Relaxed surfaces of MgNiSiO4 (Pnma)

Miller indices refer to the conventional cell with roughly a = 10.2 Å, b = 6.0 Å, c = 4.8 Å. A slab's termination, or an adsorbate's site, needn't be the most stable one. Unless it was free, the lattice is the bulk crystal's, which may come from another functional.

A (010) slab (8 Mg, 8 Ni, 32 O and 8 Si atoms), relaxed in r2SCAN+rVV10+U:
56
Lattice="4.7478 0 0 0 10.0313 0 0 0 26.2053" pbc="T T F"
O 1.325 8.776 7.313
Mg 0.284 0.616 7.478
O 0.602 2.642 7.551
O 0.81 5.454 8.376
Si 0.194 3.922 8.52
O 3.341 3.993 8.634
O 3.754 9.287 8.589
Ni 0.131 7.309 8.663
Si 2.131 9.165 8.652
O 1.494 0.616 8.995
Ni 2.317 2.374 8.973
Mg 2.29 5.138 9.851
O 1.412 8.319 9.887
O 0.998 3.484 9.951
O 3.71 6.733 10.216
Mg 0.067 9.954 10.28
O 3.495 1.65 10.441
O 3.677 4.506 11.498
O 1.274 5.975 11.504
Si 4.405 5.978 11.51
Ni 0.027 2.787 11.589
O 1.132 0.885 11.728
Si 2.742 0.933 11.719
Ni 2.362 7.76 11.652
O 3.454 9.463 11.69
O 3.707 6.669 12.844
O 3.463 1.614 13.019
Mg 2.381 4.997 12.957
Mg 0.008 0.027 13.247
O 1.089 3.409 13.186
O 1.333 8.387 13.36
Si 0.368 4.091 14.484
O 3.506 4.139 14.476
O 1.08 5.592 14.514
Ni 2.4 2.237 14.614
Ni 4.736 7.295 14.551
O 1.303 0.518 14.706
Si 2.031 9.078 14.693
O 3.648 9.08 14.7
O 1.121 3.374 15.763
Mg 2.441 5.102 15.923
O 1.336 8.322 15.988
O 3.371 1.541 16.253
O 3.787 6.737 16.317
Mg 4.664 9.918 16.353
Ni 4.69 2.65 17.23
O 3.867 4.408 17.209
Ni 2.505 7.747 17.54
O 0.967 1.031 17.57
O 1.38 5.768 17.614
Si 4.505 5.89 17.552
Si 2.567 1.103 17.683
O 3.183 9.602 17.829
O 2.975 2.383 18.653
Mg 2.657 4.409 18.725
O 3.698 6.279 18.891

A (010) slab (12 Mg, 12 Ni, 48 O and 12 Si atoms), relaxed in r2SCAN+rVV10+U with the first 34 atoms held:
84
Lattice="4.7478 0 0 0 10.0313 0 0 0 32.1479" pbc="T T F"
O 3.436 1.647 12.92
O 3.686 6.663 12.92
Mg 0 0 13.103
Mg 2.374 5.016 13.103
O 1.062 3.369 13.285
O 1.312 8.384 13.285
O 1.324 0.544 14.588
Ni 2.398 2.271 14.588
Si 0.338 4.062 14.588
O 3.473 4.105 14.588
O 1.05 5.559 14.588
Ni 4.724 7.287 14.588
Si 2.036 9.077 14.588
O 3.648 9.121 14.588
O 1.062 3.369 15.892
O 1.312 8.384 15.892
Mg 0 0 16.074
Mg 2.374 5.016 16.074
O 3.436 1.647 16.256
O 3.686 6.663 16.256
O 1.1 0.91 17.56
Si 2.712 0.954 17.56
Ni 0.024 2.745 17.56
O 3.698 4.472 17.56
O 1.274 5.926 17.56
Si 4.41 5.97 17.56
Ni 2.35 7.76 17.56
O 3.424 9.488 17.56
O 3.436 1.647 18.863
O 3.686 6.663 18.863
Mg 0 0 19.045
Mg 2.374 5.016 19.045
O 1.062 3.369 19.228
O 1.312 8.384 19.228
O 1.384 8.925 7.162
Mg 0.331 0.649 7.401
O 0.589 2.679 7.563
O 0.795 5.467 8.422
O 3.767 9.234 8.548
Si 0.175 3.937 8.555
Si 2.135 9.174 8.556
O 3.324 4.025 8.671
Ni 0.054 7.264 8.716
O 1.507 0.62 8.963
Ni 2.295 2.395 8.95
O 1.416 8.289 9.774
Mg 2.267 5.121 9.93
O 0.982 3.486 9.979
Mg 0.056 9.961 10.191
O 3.692 6.717 10.297
O 3.503 1.659 10.371
Si 2.726 0.944 11.631
Ni 0.01 2.783 11.618
O 3.653 4.494 11.592
O 1.257 5.963 11.57
Si 4.387 5.96 11.598
Ni 2.35 7.749 11.611
O 3.433 9.468 11.606
O 1.118 0.886 11.652
Ni 2.384 2.232 20.53
Si 0.352 4.072 20.517
O 3.492 4.13 20.496
O 1.059 5.579 20.542
Ni 4.724 7.298 20.537
O 1.279 0.522 20.556
Si 2.013 9.087 20.55
O 3.631 9.084 20.578
O 1.129 3.356 21.777
O 1.318 8.33 21.851
Mg 2.43 5.085 21.957
O 3.355 1.53 22.169
Mg 4.641 9.926 22.218
O 3.79 6.757 22.373
Ni 4.669 2.621 23.198
O 3.881 4.396 23.185
Ni 2.428 7.782 23.432
O 0.95 0.991 23.477
Si 2.549 1.079 23.593
O 1.393 5.813 23.6
Si 4.509 5.873 23.592
O 3.169 9.58 23.725
O 2.963 2.337 24.585
Mg 2.705 4.367 24.747
O 3.757 6.123 24.986
